Relaxed structures: C2/m Nb6C5(11-1) on Cmcm BaPdS2(110)

3 cells of Nb6C5(11-1) on 3 of BaPdS2(110), with [1-10] along [001]; the film is strained by +4.7% and +2.4% in the plane and −1.8% along its normal. The learned potential PET-MAD placed the film on the substrate, for up to three pairs of terminations. DFT then relaxed up to 6 Å on each side of the interface, with the rest of the substrate held and the rest of the film rigid, and the same atoms of each slab alone.

The interface (24 Ba, 45 C, 54 Nb, 24 Pd and 48 S atoms), relaxed in r2SCAN+rVV10:
195
Lattice="5.6048 0 0 0 18.9562 0 0 0 48" pbc="T T F"
S 4.204 4.353 7.211
S 4.204 10.671 7.211
S 4.204 16.99 7.211
Ba 4.206 1.13 7.421
Ba 4.206 7.449 7.421
Ba 4.206 13.768 7.421
S 1.404 6.271 8.242
S 1.404 12.589 8.242
S 1.404 18.908 8.242
Pd 0.011 4.503 9.088
Pd 2.798 4.508 9.092
Pd 0.011 10.822 9.088
Pd 2.798 10.827 9.092
Pd 0.011 17.14 9.088
Pd 2.798 17.145 9.092
S 4.206 2.796 9.96
S 4.206 9.114 9.96
S 4.206 15.433 9.96
S 1.402 4.587 11.04
S 1.402 10.906 11.04
S 1.402 17.225 11.04
Ba 1.404 1.384 11.144
Ba 1.404 7.703 11.144
Ba 1.404 14.021 11.144
Ba 4.204 4.122 12.848
Ba 4.204 10.44 12.848
Ba 4.204 16.759 12.848
S 4.204 0.945 12.938
S 4.204 7.264 12.938
S 4.204 13.582 12.938
S 1.401 2.681 14.041
S 1.401 8.999 14.041
S 1.401 15.318 14.041
Pd 0 0.95 14.847
Pd 2.802 0.95 14.847
Pd 0 7.269 14.847
Pd 2.802 7.269 14.847
Pd 0 13.588 14.847
Pd 2.802 13.588 14.847
S 4.204 5.538 15.654
S 4.204 11.857 15.654
S 4.204 18.176 15.654
S 1.401 0.955 16.757
Ba 1.401 4.097 16.847
S 1.401 7.274 16.757
Ba 1.401 10.416 16.847
S 1.401 13.592 16.757
Ba 1.401 16.735 16.847
Ba 4.204 0.487 18.568
Ba 4.204 6.806 18.568
Ba 4.204 13.125 18.568
S 4.204 3.629 18.658
S 4.204 9.948 18.658
S 4.204 16.267 18.658
S 1.401 5.365 19.761
S 1.401 11.684 19.761
S 1.401 18.003 19.761
Pd 0 3.634 20.568
Pd 2.802 3.634 20.568
Pd 0 9.953 20.568
Pd 2.802 9.953 20.568
Pd 0 16.272 20.568
Pd 2.802 16.272 20.568
S 4.204 1.904 21.374
S 4.204 8.223 21.374
S 4.204 14.541 21.374
S 1.401 3.639 22.477
S 1.401 9.958 22.477
S 1.401 16.277 22.477
Ba 1.401 0.463 22.567
Ba 1.401 6.781 22.567
Ba 1.401 13.1 22.567
Ba 4.042 16.1 23.953
Ba 4.533 3.122 24.212
Ba 4.082 9.273 24.271
S 4.139 6.149 24.359
S 4.733 0.021 25.047
S 3.518 12.262 25.135
Pd 5.319 13.7 25.338
S 1.861 2.354 25.392
S 1.519 15.106 25.63
S 1.353 8.397 25.829
Pd 5.096 6.743 26.465
Pd 3.052 0.534 26.689
Ba 2.275 5.172 26.755
Pd 0.266 1.302 26.896
Ba 0.801 11.245 26.991
Pd 2.912 13.742 27.025
Ba 5.224 17.009 27.226
Pd 2.977 8.612 27.478
S 1.009 2.823 28.642
S 0.009 5.94 28.615
S 3.872 12.258 28.621
S 2.054 18.596 28.641
S 4.882 9.144 28.712
S 2.989 15.489 28.711
Nb 0.086 0.809 29.81
Nb 3.836 7.135 29.84
Nb 4.764 3.935 29.904
Nb 2.907 10.233 29.9
Nb 2.009 13.468 29.862
Nb 1.144 16.583 29.98
C 3.929 1.984 30.311
C 2.98 5.138 30.305
C 2.056 8.302 30.331
C 1.15 11.46 30.302
C 0.239 14.629 30.307
C 4.916 17.763 30.32
Nb 2.135 3.119 30.914
Nb 3.149 0.044 31.018
Nb 1.266 6.361 31.022
Nb 0.289 9.468 30.972
Nb 5.047 12.674 31.029
Nb 4.085 15.778 30.968
C 1.163 1.121 31.634
C 0.217 4.283 31.636
C 4.887 7.436 31.648
C 3.973 10.607 31.643
C 3.046 13.752 31.657
C 2.145 16.925 31.687
Nb 5.038 2.24 32.348
Nb 4.044 5.52 32.321
Nb 2.2 11.833 32.319
Nb 0.335 18.175 32.325
Nb 3.166 8.566 32.36
Nb 1.304 14.878 32.376
C 3.996 0.275 32.988
C 2.113 6.587 32.983
C 0.258 12.909 32.988
Nb 1.07 4.597 33.627
Nb 4.82 10.917 33.632
Nb 2.958 17.249 33.649
Nb 2.075 1.339 33.701
Nb 0.199 7.651 33.7
Nb 3.942 13.968 33.708
C 0.29 2.582 34.322
C 4.964 5.746 34.327
C 4.028 8.902 34.326
C 3.101 12.067 34.332
C 2.169 15.22 34.331
C 1.232 18.393 34.336
Nb 4.901 0.55 34.859
Nb 3.033 6.869 34.859
Nb 1.165 13.188 34.859
Nb 4.097 3.754 35.066
Nb 2.228 10.073 35.066
Nb 0.36 16.392 35.066
C 3.108 1.725 35.611
C 2.177 4.878 35.61
C 1.24 8.043 35.611
C 0.309 11.197 35.61
C 4.977 14.362 35.611
C 4.045 17.515 35.61
Nb 1.326 2.967 36.214
Nb 5.062 9.286 36.214
Nb 3.194 15.605 36.214
Nb 0.451 6 36.29
Nb 4.188 12.319 36.29
Nb 2.319 18.637 36.29
C 5.001 4.026 36.954
C 3.133 10.345 36.954
C 1.265 16.664 36.954
Nb 3.956 2.041 37.547
Nb 2.088 8.359 37.547
Nb 0.22 14.678 37.547
Nb 3.054 5.065 37.649
Nb 1.186 11.383 37.649
Nb 4.923 17.702 37.649
C 3.169 0.01 38.303
C 2.223 3.155 38.308
C 1.301 6.329 38.303
C 0.355 9.473 38.308
C 5.038 12.648 38.303
C 4.091 15.792 38.308
Nb 0.217 4.28 38.821
Nb 3.953 10.598 38.821
Nb 2.085 16.917 38.821
Nb 1.399 1.153 39.164
Nb 5.136 7.471 39.164
Nb 3.267 13.79 39.164
C 5.069 2.328 39.594
C 3.201 8.647 39.594
C 1.333 14.966 39.594
C 4.098 5.435 39.66
C 2.23 11.754 39.66
C 0.362 18.073 39.66
Nb 4.216 0.45 40.052
Nb 3.299 3.33 40.123
Nb 2.348 6.768 40.052
Nb 1.431 9.649 40.123
Nb 0.479 13.087 40.052
Nb 5.167 15.967 40.123
C 2.525 1.505 40.791
C 0.656 7.824 40.791
C 4.393 14.143 40.791

The strained slab of C2/m Nb6C5(11-1) alone (45 C and 54 Nb atoms), relaxed in r2SCAN+rVV10:
99
Lattice="5.6048 0 0 0 18.9562 0 0 0 24" pbc="T T F"
Nb 0.09 0.787 6.553
Nb 4.748 3.909 6.616
Nb 3.827 7.105 6.553
Nb 2.88 10.228 6.616
Nb 1.959 13.424 6.553
Nb 1.012 16.547 6.616
C 3.942 1.957 6.908
C 3.026 5.138 6.946
C 2.073 8.275 6.908
C 1.157 11.457 6.946
C 0.205 14.594 6.908
C 4.894 17.776 6.946
Nb 2.121 3.125 7.655
Nb 0.253 9.444 7.655
Nb 3.989 15.763 7.655
Nb 3.14 0 7.756
Nb 1.271 6.319 7.756
Nb 5.008 12.637 7.756
C 1.176 1.102 8.323
C 0.242 4.29 8.307
C 4.912 7.421 8.323
C 3.979 10.608 8.307
C 3.044 13.74 8.323
C 2.111 16.927 8.307
Nb 5.037 2.256 9.012
Nb 4.068 5.5 8.993
Nb 3.169 8.574 9.012
Nb 2.199 11.819 8.993
Nb 1.301 14.893 9.012
Nb 0.331 18.138 8.993
C 3.981 0.259 9.649
C 2.113 6.577 9.649
C 0.245 12.896 9.649
Nb 1.073 4.582 10.314
Nb 4.81 10.901 10.314
Nb 2.942 17.219 10.314
Nb 2.061 1.327 10.374
Nb 0.192 7.646 10.374
Nb 3.929 13.965 10.374
C 0.28 2.562 10.989
C 4.954 5.739 11.002
C 4.016 8.881 10.989
C 3.085 12.058 11.002
C 2.148 15.2 10.989
C 1.217 18.376 11.002
Nb 4.889 0.54 11.53
Nb 3.021 6.859 11.53
Nb 1.153 13.178 11.53
Nb 4.085 3.744 11.737
Nb 2.216 10.063 11.737
Nb 0.348 16.382 11.737
C 3.096 1.715 12.282
C 2.165 4.868 12.281
C 1.228 8.033 12.282
C 0.297 11.187 12.281
C 4.965 14.352 12.282
C 4.033 17.505 12.281
Nb 1.313 2.957 12.885
Nb 5.05 9.276 12.885
Nb 3.182 15.595 12.885
Nb 0.439 5.99 12.961
Nb 4.175 12.309 12.961
Nb 2.307 18.628 12.961
C 4.989 4.016 13.625
C 3.121 10.335 13.625
C 1.252 16.654 13.625
Nb 3.944 2.031 14.218
Nb 2.076 8.349 14.218
Nb 0.207 14.668 14.218
Nb 3.042 5.055 14.321
Nb 1.174 11.373 14.321
Nb 4.91 17.692 14.321
C 3.157 0 14.975
C 2.211 3.145 14.98
C 1.289 6.319 14.975
C 0.343 9.463 14.98
C 5.025 12.638 14.975
C 4.079 15.782 14.98
Nb 0.205 4.27 15.492
Nb 3.941 10.588 15.492
Nb 2.073 16.907 15.492
Nb 1.387 1.143 15.836
Nb 5.123 7.462 15.836
Nb 3.255 13.78 15.836
C 5.057 2.318 16.266
C 4.086 5.425 16.331
C 3.189 8.637 16.266
C 2.218 11.744 16.331
C 1.321 14.956 16.266
C 0.35 18.063 16.331
Nb 4.204 0.44 16.723
Nb 2.335 6.758 16.723
Nb 0.467 13.077 16.723
Nb 3.287 3.32 16.795
Nb 1.418 9.639 16.795
Nb 5.155 15.957 16.795
C 2.512 1.495 17.462
C 0.644 7.814 17.462
C 4.381 14.133 17.462

The interface (24 Ba, 45 C, 54 Nb, 24 Pd and 48 S atoms), relaxed in r2SCAN+rVV10:
195
Lattice="5.6048 0 0 0 18.9562 0 0 0 48" pbc="T T F"
S 4.204 4.353 7.277
S 4.204 10.671 7.277
S 4.204 16.99 7.277
Ba 4.206 1.13 7.487
Ba 4.206 7.449 7.487
Ba 4.206 13.768 7.487
S 1.404 6.271 8.308
S 1.404 12.589 8.308
S 1.404 18.908 8.308
Pd 0.011 4.503 9.153
Pd 2.798 4.508 9.157
Pd 0.011 10.822 9.153
Pd 2.798 10.827 9.157
Pd 0.011 17.14 9.153
Pd 2.798 17.145 9.157
S 4.206 2.796 10.025
S 4.206 9.114 10.025
S 4.206 15.433 10.025
S 1.402 4.587 11.105
S 1.402 10.906 11.105
S 1.402 17.225 11.105
Ba 1.404 1.384 11.209
Ba 1.404 7.703 11.209
Ba 1.404 14.021 11.209
Ba 4.204 4.122 12.913
Ba 4.204 10.44 12.913
Ba 4.204 16.759 12.913
S 4.204 0.945 13.003
S 4.204 7.264 13.003
S 4.204 13.582 13.003
S 1.401 2.681 14.106
S 1.401 8.999 14.106
S 1.401 15.318 14.106
Pd 0 0.95 14.913
Pd 2.802 0.95 14.913
Pd 0 7.269 14.913
Pd 2.802 7.269 14.913
Pd 0 13.588 14.913
Pd 2.802 13.588 14.913
S 4.204 5.538 15.719
S 4.204 11.857 15.719
S 4.204 18.176 15.719
S 1.401 0.955 16.822
S 1.401 7.274 16.822
S 1.401 13.592 16.822
Ba 1.401 4.097 16.912
Ba 1.401 10.416 16.912
Ba 1.401 16.735 16.912
Ba 4.204 0.487 18.633
Ba 4.204 6.806 18.633
Ba 4.204 13.125 18.633
S 4.204 3.629 18.724
S 4.204 9.948 18.724
S 4.204 16.267 18.724
S 1.401 5.365 19.826
S 1.401 11.684 19.826
S 1.401 18.003 19.826
Pd 0 3.634 20.633
Pd 2.802 3.634 20.633
Pd 0 9.953 20.633
Pd 2.802 9.953 20.633
Pd 0 16.272 20.633
Pd 2.802 16.272 20.633
S 4.204 1.904 21.439
S 4.204 8.223 21.439
S 4.204 14.541 21.439
S 1.401 3.639 22.542
S 1.401 9.958 22.542
S 1.401 16.277 22.542
Ba 1.401 0.463 22.632
Ba 1.401 6.781 22.632
Ba 1.401 13.1 22.632
Ba 4.129 15.848 24.229
Ba 4.348 3.238 24.26
Ba 4.191 9.587 24.278
S 4.386 6.396 24.414
S 4.006 12.663 24.497
S 4.477 18.924 24.792
S 1.759 1.6 25.409
S 1.653 8.256 25.494
S 0.861 14.455 25.53
Pd 2.29 12.768 26.207
Pd 0.303 6.523 26.257
Pd 3.121 6.589 26.437
Pd 0.335 0.163 26.643
Pd 3.131 0.198 26.75
Pd 5.048 12.866 26.654
S 4.553 4.834 27.173
Ba 1.739 3.734 27.348
S 3.477 11.245 27.478
Ba 1.995 16.067 27.749
S 4.616 17.604 27.795
Ba 0.736 9.939 27.934
S 1.989 6.808 28.501
S 1.559 0.358 28.735
S 5.548 12.807 29.229
C 4.391 9.444 29.841
C 2.534 3.332 29.867
C 0.664 15.874 29.914
Nb 3.67 11.362 30.303
Nb 5.409 17.727 30.323
Nb 0.816 2.126 30.519
Nb 1.711 5.147 30.465
Nb 2.66 8.402 30.521
Nb 4.574 14.723 30.561
C 1.826 10.298 30.918
C 4.63 0.866 31.001
C 5.579 4.046 31.014
C 2.764 13.486 30.986
C 3.678 16.684 30.957
C 0.835 7.174 31.109
Nb 3.622 2.947 31.468
Nb 5.461 9.177 31.511
Nb 1.782 15.591 31.518
Nb 1.069 12.333 31.634
Nb 2.921 18.672 31.749
Nb 4.769 6.009 31.813
C 1.846 1.742 32.287
C 2.771 4.894 32.332
C 3.693 8.042 32.324
C 4.636 11.188 32.267
C 5.572 14.368 32.316
C 0.915 17.553 32.296
Nb 0.094 0.483 32.931
Nb 3.802 13.081 32.938
Nb 1.946 6.806 32.986
Nb 2.913 10.101 33.012
Nb 4.804 16.448 33.022
Nb 1.055 3.77 33.053
C 1.88 12.057 33.627
C 3.748 18.395 33.632
C 5.601 5.738 33.664
Nb 2.679 1.41 34.318
Nb 4.536 7.736 34.345
Nb 0.81 14.027 34.305
Nb 3.667 4.683 34.407
Nb 5.562 11.008 34.357
Nb 1.806 17.328 34.39
C 0.976 0.266 34.993
C 1.918 3.43 35.007
C 2.839 6.58 35.014
C 3.782 9.758 34.985
C 4.71 12.895 34.983
C 0.05 16.066 34.992
Nb 0.921 5.46 35.529
Nb 2.789 11.778 35.529
Nb 4.658 18.097 35.529
Nb 0.116 2.256 35.736
Nb 1.984 8.575 35.736
Nb 3.853 14.893 35.736
C 3.784 1.132 36.27
C 4.721 4.284 36.272
C 0.048 7.451 36.27
C 0.984 10.603 36.272
C 1.916 13.77 36.27
C 2.853 16.922 36.272
Nb 2.937 3.054 36.896
Nb 4.805 9.372 36.896
Nb 1.069 15.691 36.896
Nb 3.912 6.316 36.968
Nb 0.176 12.634 36.968
Nb 2.044 18.953 36.968
C 1.005 1.987 37.621
C 2.873 8.306 37.621
C 4.741 14.625 37.621
Nb 5.556 3.98 38.24
Nb 1.82 10.299 38.24
Nb 3.688 16.618 38.24
Nb 4.668 0.926 38.272
Nb 0.932 7.245 38.272
Nb 2.8 13.564 38.272
C 3.829 2.845 38.977
C 4.768 6.003 38.968
C 0.093 9.164 38.977
C 1.031 12.322 38.968
C 1.961 15.483 38.977
C 2.899 18.64 38.968
Nb 1.856 1.736 39.495
Nb 3.724 8.055 39.495
Nb 5.593 14.373 39.495
Nb 2.868 4.867 39.602
Nb 4.736 11.186 39.602
Nb 1 17.505 39.602
C 0.128 0.541 40.315
C 1.078 3.677 40.315
C 1.996 6.86 40.315
C 2.946 9.996 40.315
C 3.865 13.179 40.315
C 4.814 16.315 40.315
Nb 4.939 2.517 40.736
Nb 0.275 5.629 40.666
Nb 1.203 8.836 40.736
Nb 2.143 11.948 40.666
Nb 3.071 15.155 40.736
Nb 4.011 18.267 40.666

The strained slab of C2/m Nb6C5(11-1) alone (45 C and 54 Nb atoms), relaxed in r2SCAN+rVV10:
99
Lattice="5.6048 0 0 0 18.9562 0 0 0 24" pbc="T T F"
C 2.413 3.269 6.527
C 4.282 9.587 6.527
C 0.545 15.906 6.527
Nb 1.681 5.084 7.206
Nb 3.549 11.403 7.206
Nb 5.417 17.722 7.206
Nb 0.76 2.169 7.281
Nb 2.628 8.488 7.281
Nb 4.496 14.806 7.281
C 4.594 0.85 7.641
C 0.858 7.169 7.641
C 2.726 13.487 7.641
C 5.535 4.044 7.748
C 1.799 10.363 7.748
C 3.667 16.682 7.748
Nb 3.558 2.882 8.147
Nb 5.427 9.201 8.147
Nb 1.69 15.52 8.147
Nb 4.754 6.035 8.494
Nb 1.018 12.354 8.494
Nb 2.886 18.672 8.494
C 1.814 1.746 9.025
C 2.757 4.897 9.024
C 3.682 8.065 9.025
C 4.625 11.216 9.024
C 5.55 14.384 9.025
C 0.888 17.534 9.024
Nb 0.053 0.51 9.69
Nb 1.921 6.828 9.69
Nb 3.79 13.147 9.69
Nb 1.026 3.784 9.769
Nb 2.894 10.103 9.769
Nb 4.763 16.422 9.769
C 5.58 5.763 10.365
C 1.844 12.082 10.365
C 3.712 18.401 10.365
Nb 2.65 1.433 11.046
Nb 4.518 7.751 11.046
Nb 0.782 14.07 11.046
Nb 3.645 4.703 11.111
Nb 5.513 11.022 11.111
Nb 1.777 17.341 11.111
C 0.949 0.283 11.718
C 1.894 3.455 11.732
C 2.818 6.601 11.718
C 3.763 9.774 11.732
C 4.686 12.92 11.718
C 0.026 16.093 11.732
Nb 0.894 5.478 12.257
Nb 2.762 11.797 12.257
Nb 4.631 18.115 12.257
Nb 0.089 2.274 12.464
Nb 1.958 8.593 12.464
Nb 3.826 14.912 12.464
C 3.757 1.151 12.998
C 4.694 4.303 13
C 0.021 7.469 12.998
C 0.957 10.621 13
C 1.889 13.788 12.998
C 2.826 16.94 13
Nb 2.91 3.072 13.624
Nb 4.778 9.391 13.624
Nb 1.042 15.709 13.624
Nb 2.017 0.015 13.696
Nb 3.885 6.334 13.696
Nb 0.149 12.653 13.696
C 0.978 2.006 14.349
C 2.846 8.324 14.349
C 4.714 14.643 14.349
Nb 4.641 0.945 14.999
Nb 5.529 3.998 14.968
Nb 0.905 7.263 14.999
Nb 1.793 10.317 14.968
Nb 2.773 13.582 14.999
Nb 3.661 16.636 14.968
C 3.802 2.863 15.704
C 4.741 6.021 15.695
C 0.066 9.182 15.704
C 1.004 12.34 15.695
C 1.934 15.501 15.704
C 2.873 18.659 15.695
Nb 1.829 1.754 16.223
Nb 3.697 8.073 16.223
Nb 5.566 14.392 16.223
Nb 2.841 4.885 16.33
Nb 4.71 11.204 16.33
Nb 0.973 17.523 16.33
C 0.101 0.559 17.042
C 1.051 3.695 17.043
C 1.97 6.878 17.042
C 2.919 10.014 17.043
C 3.838 13.197 17.042
C 4.788 16.333 17.043
Nb 0.248 5.648 17.394
Nb 2.116 11.966 17.394
Nb 3.984 18.285 17.394
Nb 4.912 2.535 17.463
Nb 1.176 8.854 17.463
Nb 3.044 15.173 17.463
